Relaxed structures: I4/m Ti4O5(101) on Pmn21 Ag3AsS4(010)

2 cells of Ti4O5(101) on 1 of Ag3AsS4(010), with [010] along [001]; the film is strained by −0.5% and −0.8% in the plane and +1.4% along its normal. The learned potential PET-MAD placed the film on the substrate, for up to three pairs of terminations. DFT then relaxed up to 6 Å on each side of the interface, with the rest of the substrate held and the rest of the film rigid, and the same atoms of each slab alone.

The interface (24 Ag, 8 As, 40 O, 32 S and 32 Ti atoms), relaxed in r2SCAN+rVV10:
136
Lattice="6.5578 0 0 0 7.7247 0 0 0 56" pbc="T T F"
S 6.11 2.111 7.541
S 6.107 5.625 7.552
Ag 3.902 1.764 8.504
Ag 3.897 5.954 8.511
S 2.41 3.859 8.608
As 0.218 3.866 8.669
Ag 6.388 0.009 8.961
S 2.48 0.001 9.48
S 5.896 3.863 10.708
Ag 3.288 3.86 11.015
As 3.469 0 11.444
S 5.658 7.723 11.41
Ag 0.336 2.116 12.207
Ag 0.336 5.609 12.207
S 2.789 1.781 12.513
S 2.789 5.944 12.513
S 6.068 2.081 14.64
S 6.068 5.644 14.64
Ag 3.615 1.747 14.946
Ag 3.615 5.978 14.946
As 0.188 3.862 15.743
S 2.372 3.862 15.748
Ag 6.533 0 16.003
S 2.553 0 16.385
S 5.832 3.862 17.735
Ag 3.254 3.862 18.117
As 3.467 0 18.377
S 5.651 0 18.372
Ag 0.336 2.116 19.174
Ag 0.336 5.609 19.174
S 2.789 1.781 19.479
S 2.789 5.944 19.479
S 6.068 2.081 21.607
S 6.068 5.644 21.607
Ag 3.615 1.747 21.913
Ag 3.615 5.978 21.913
As 0.188 3.862 22.709
S 2.372 3.862 22.714
Ag 6.533 0 22.969
S 2.553 0 23.352
S 5.832 3.862 24.701
Ag 3.254 3.862 25.083
As 3.467 0 25.343
S 5.651 0 25.338
Ag 0.336 2.116 26.14
Ag 0.336 5.609 26.14
S 2.789 1.781 26.446
S 2.789 5.944 26.446
S 6.068 2.081 28.573
S 6.068 5.644 28.573
Ag 3.578 1.639 28.905
Ag 3.653 6.379 28.878
S 2.412 3.946 29.151
Ag 0.381 7.707 29.522
As 0.241 3.831 29.795
S 2.571 0.17 30.761
Ag 3.702 4.47 31.107
Ag 1.173 5.955 31.791
As 3.425 1.279 32.548
S 5.562 4.84 32.626
Ag 5.992 2.538 33.225
S 2.182 3.132 33.224
S 6.555 0.17 33.377
S 2.995 6.166 34.067
Ti 1.85 1.222 34.71
Ti 5.139 5.31 34.874
O 3.783 0.957 35.447
O 0.501 4.751 35.406
Ti 5.785 0.441 35.502
Ti 2.523 4.306 35.498
O 4.433 3.752 35.876
O 1.145 7.65 36.083
Ti 6.349 3.079 36.26
Ti 3.04 6.943 36.267
O 1.75 2.576 36.476
O 5.022 6.521 36.64
Ti 3.707 2.222 36.914
Ti 0.424 6.05 36.906
O 5.655 1.493 37.388
O 2.377 5.345 37.367
O 3.189 0.445 37.998
O 6.436 4.296 37.976
Ti 1.842 3.629 38.315
Ti 5.125 7.521 38.435
O 3.78 3.079 38.765
O 0.509 6.91 38.777
Ti 5.795 2.697 39.148
Ti 2.512 6.582 39.163
O 1.121 2.061 39.395
O 4.402 5.921 39.423
Ti 2.943 1.36 39.789
Ti 6.245 5.206 39.785
O 5.054 1.01 40.139
O 1.787 4.865 40.106
Ti 0.545 0.413 40.408
Ti 3.824 4.276 40.408
O 5.728 3.633 41
O 2.449 7.495 41
O 3.119 2.621 41.437
O 6.398 6.483 41.437
Ti 5.024 1.979 42.034
Ti 1.746 5.841 42.034
O 0.472 1.369 42.296
O 3.751 5.231 42.296
Ti 2.552 1.071 42.681
Ti 5.831 4.934 42.681
O 4.428 0.357 42.999
O 1.149 4.219 42.999
Ti 3.045 3.508 43.345
Ti 6.324 7.37 43.345
O 5.135 3.16 43.677
O 1.856 7.022 43.677
Ti 0.615 2.565 43.985
Ti 3.894 6.428 43.985
O 2.566 1.872 44.513
O 5.845 5.734 44.513
O 6.523 0.896 45.1
O 3.244 4.758 45.1
Ti 1.882 0.211 45.533
Ti 5.161 4.073 45.533
O 0.584 3.504 45.845
O 3.863 7.367 45.845
Ti 2.62 3.082 46.107
Ti 5.899 6.944 46.107
O 4.508 2.475 46.576
O 1.229 6.337 46.576
O 1.835 1.464 47.157
Ti 6.453 1.96 47.151
O 5.114 5.326 47.157
Ti 3.174 5.822 47.151
Ti 3.735 0.814 47.41
Ti 0.456 4.676 47.41
O 5.704 0.366 47.719
O 2.425 4.228 47.719
O 6.516 3.195 48.425
O 3.237 7.057 48.425

The strained slab of I4/m Ti4O5(101) alone (40 O and 32 Ti atoms), relaxed in r2SCAN+rVV10:
72
Lattice="6.5578 0 0 0 7.7247 0 0 0 26.88" pbc="T T F"
O 4.057 0.449 6.788
Ti 2.108 0.94 6.844
O 0.778 4.311 6.788
Ti 5.387 4.802 6.844
Ti 2.603 3.817 7.242
Ti 5.882 7.68 7.242
O 4.589 3.191 7.522
O 1.31 7.053 7.522
Ti 0.004 2.654 7.88
Ti 3.283 6.516 7.881
O 1.96 2.152 8.432
O 5.238 6.014 8.432
Ti 3.913 1.591 8.497
Ti 0.634 5.454 8.497
O 5.854 1.006 9.04
O 2.575 4.868 9.04
O 0.152 3.781 9.67
O 3.431 7.643 9.67
Ti 2.104 3.171 10.166
Ti 5.382 7.033 10.166
O 4.024 2.579 10.403
O 0.745 6.441 10.403
Ti 5.979 2.248 10.842
Ti 2.701 6.11 10.842
O 1.327 1.591 11.13
O 4.606 5.453 11.13
Ti 3.182 0.894 11.46
Ti 6.461 4.756 11.46
O 5.274 0.536 11.831
O 1.996 4.398 11.831
Ti 4.042 3.801 12.089
Ti 0.763 7.663 12.089
O 5.946 3.158 12.68
O 2.667 7.02 12.68
O 3.337 2.146 13.117
O 0.058 6.008 13.117
Ti 5.243 1.504 13.715
Ti 1.964 5.366 13.715
O 0.691 0.894 13.977
O 3.97 4.756 13.977
Ti 2.77 0.596 14.361
Ti 6.049 4.459 14.361
O 1.367 3.744 14.68
O 4.646 7.606 14.68
Ti 3.263 3.033 15.026
Ti 6.542 6.895 15.026
O 5.353 2.685 15.357
O 2.075 6.547 15.357
Ti 0.833 2.09 15.665
Ti 4.112 5.953 15.665
O 2.784 1.397 16.193
O 6.063 5.259 16.193
O 0.183 0.421 16.78
O 3.462 4.283 16.78
Ti 5.379 3.598 17.213
Ti 2.1 7.461 17.213
O 0.802 3.029 17.525
O 4.081 6.892 17.525
Ti 2.839 2.607 17.788
Ti 6.118 6.469 17.788
O 4.726 2 18.257
O 1.447 5.862 18.257
O 2.053 0.989 18.838
Ti 0.113 1.484 18.831
O 5.332 4.851 18.838
Ti 3.392 5.347 18.831
Ti 3.954 0.339 19.091
Ti 0.675 4.201 19.091
O 2.643 3.753 19.4
O 5.922 7.616 19.4
O 0.177 2.72 20.106
O 3.456 6.582 20.106

The interface (24 Ag, 8 As, 40 O, 32 S and 32 Ti atoms), relaxed in r2SCAN+rVV10:
136
Lattice="6.5578 0 0 0 7.7247 0 0 0 56" pbc="T T F"
S 6.11 2.111 7.559
S 6.107 5.625 7.569
Ag 3.902 1.764 8.522
Ag 3.897 5.954 8.529
S 2.41 3.859 8.626
As 0.218 3.866 8.687
Ag 6.388 0.009 8.978
S 2.48 0.001 9.497
S 5.896 3.863 10.725
Ag 3.288 3.86 11.033
S 5.658 7.723 11.428
As 3.469 0 11.461
Ag 0.336 2.116 12.225
Ag 0.336 5.609 12.225
S 2.789 1.781 12.53
S 2.789 5.944 12.53
S 6.068 2.081 14.658
S 6.068 5.644 14.658
Ag 3.615 1.747 14.964
Ag 3.615 5.978 14.964
As 0.188 3.862 15.76
S 2.372 3.862 15.765
Ag 6.533 0 16.02
S 2.553 0 16.402
S 5.832 3.862 17.752
Ag 3.254 3.862 18.134
As 3.467 0 18.394
S 5.651 0 18.389
Ag 0.336 2.116 19.191
Ag 0.336 5.609 19.191
S 2.789 1.781 19.497
S 2.789 5.944 19.497
S 6.068 2.081 21.624
S 6.068 5.644 21.624
Ag 3.615 1.747 21.93
Ag 3.615 5.978 21.93
As 0.188 3.862 22.727
S 2.372 3.862 22.732
Ag 6.533 0 22.987
S 2.553 0 23.369
S 5.832 3.862 24.718
Ag 3.254 3.862 25.101
As 3.467 0 25.361
S 5.651 0 25.356
Ag 0.336 2.116 26.157
Ag 0.336 5.609 26.157
S 2.789 1.781 26.463
S 2.789 5.944 26.463
S 6.068 2.081 28.591
S 6.068 5.644 28.591
Ag 3.62 5.914 28.813
Ag 3.556 1.323 28.936
Ag 0.434 0.025 29.521
S 2.538 3.707 29.603
As 0.332 3.877 29.67
S 2.582 7.431 30.683
S 6.058 4.09 31.726
Ag 3.345 5.15 31.654
As 2.593 1.184 32.413
Ag 5.733 6.454 32.442
S 4.663 0.878 33.076
Ag 1.414 3.681 33.218
S 1.126 7.677 33.785
S 3.767 4.02 33.901
O 0.233 2.764 35.106
Ti 4.83 2.297 35.222
O 3.577 6.627 35.255
Ti 1.708 6.078 35.468
O 6.276 5.437 35.798
O 2.996 1.613 35.856
Ti 0.961 1.025 35.968
Ti 4.255 4.901 36.026
O 5.632 0.625 36.318
O 2.328 4.466 36.505
Ti 0.48 3.787 36.722
Ti 3.845 7.7 36.741
O 5.042 3.247 37.083
O 1.771 7.172 37.117
Ti 6.3 6.745 37.337
Ti 3.036 2.869 37.415
O 1.085 2.157 37.814
O 4.373 6.036 37.836
O 0.294 4.963 38.433
O 3.586 1.105 38.458
Ti 4.892 4.314 38.837
Ti 1.604 0.465 38.861
O 6.217 7.593 39.229
O 2.939 3.736 39.26
Ti 0.915 3.352 39.596
Ti 4.207 7.22 39.607
O 5.612 2.717 39.876
O 2.337 6.582 39.876
Ti 0.497 5.873 40.247
Ti 3.778 2.012 40.265
O 1.696 1.684 40.603
O 4.975 5.546 40.603
Ti 6.257 1.079 40.863
Ti 2.978 4.941 40.863
O 4.352 0.436 41.454
O 1.073 4.298 41.454
O 3.682 3.286 41.891
O 0.403 7.149 41.891
Ti 1.777 2.644 42.489
Ti 5.056 6.506 42.489
O 6.329 2.034 42.751
O 3.05 5.896 42.751
Ti 4.249 1.736 43.135
Ti 0.97 5.599 43.135
O 2.343 1.013 43.456
O 5.622 4.875 43.456
Ti 0.447 0.289 43.777
Ti 3.726 4.152 43.777
O 1.637 3.837 44.141
O 4.916 7.699 44.141
Ti 6.159 3.23 44.419
Ti 2.88 7.092 44.419
O 4.259 2.568 45.005
O 0.98 6.43 45.005
O 0.292 1.532 45.435
O 3.571 5.394 45.435
Ti 4.97 0.878 46.034
Ti 1.691 4.741 46.034
O 2.92 0.283 46.326
O 6.199 4.145 46.326
Ti 4.111 3.791 46.704
Ti 0.832 7.653 46.704
O 2.172 3.09 47.034
O 5.451 6.953 47.034
Ti 0.198 2.273 47.332
Ti 3.477 6.135 47.332
O 4.801 2.047 47.75
O 1.522 5.909 47.75
Ti 2.889 1.543 47.791
Ti 6.168 5.405 47.791
O 1.169 1.015 48.466
O 4.448 4.877 48.466

The strained slab of I4/m Ti4O5(101) alone (40 O and 32 Ti atoms), relaxed in r2SCAN+rVV10:
72
Lattice="6.5578 0 0 0 7.7247 0 0 0 26.88" pbc="T T F"
O 0.077 2.525 6.815
O 3.356 6.387 6.815
O 2.845 1.446 7.384
Ti 4.744 2.028 7.356
O 6.124 5.308 7.384
Ti 1.465 5.891 7.356
Ti 0.94 1.097 7.77
Ti 4.219 4.959 7.77
O 5.557 0.443 8.127
O 2.278 4.306 8.127
Ti 0.378 3.645 8.422
Ti 3.657 7.507 8.422
O 4.866 3.206 8.911
O 1.587 7.068 8.911
Ti 2.831 2.657 9.077
Ti 6.109 6.52 9.077
O 0.931 2.001 9.65
O 4.21 5.864 9.65
O 3.454 0.959 10.133
O 0.175 4.821 10.133
Ti 1.532 0.316 10.707
Ti 4.811 4.179 10.707
O 2.83 3.58 10.984
O 6.109 7.442 10.984
Ti 0.783 3.248 11.363
Ti 4.062 7.111 11.363
O 5.475 2.565 11.67
O 2.196 6.427 11.67
Ti 3.604 1.869 11.987
Ti 0.325 5.731 11.987
O 1.557 1.556 12.366
O 4.836 5.418 12.366
Ti 6.118 0.95 12.626
Ti 2.839 4.813 12.626
O 4.214 0.307 13.218
O 0.935 4.17 13.218
O 3.544 3.158 13.655
O 0.265 7.02 13.655
Ti 1.638 2.516 14.252
Ti 4.917 6.378 14.252
O 6.19 1.906 14.514
O 2.911 5.768 14.514
Ti 4.11 1.608 14.899
Ti 0.832 5.47 14.899
O 2.204 0.884 15.22
O 5.483 4.747 15.22
Ti 0.309 0.161 15.541
Ti 3.588 4.023 15.541
O 1.498 3.708 15.904
O 4.777 7.571 15.904
Ti 6.02 3.101 16.182
Ti 2.741 6.964 16.182
O 4.121 2.439 16.769
O 0.842 6.302 16.769
O 0.153 1.403 17.199
O 3.432 5.266 17.199
Ti 4.831 0.75 17.798
Ti 1.553 4.612 17.798
O 2.781 0.154 18.089
O 6.06 4.017 18.089
Ti 3.972 3.662 18.468
Ti 0.693 7.525 18.468
O 2.033 2.962 18.797
O 5.312 6.824 18.797
Ti 0.059 2.144 19.095
Ti 3.338 6.007 19.095
O 4.663 1.918 19.513
O 1.384 5.78 19.513
Ti 2.751 1.415 19.554
Ti 6.029 5.277 19.554
O 1.031 0.886 20.229
O 4.31 4.748 20.229
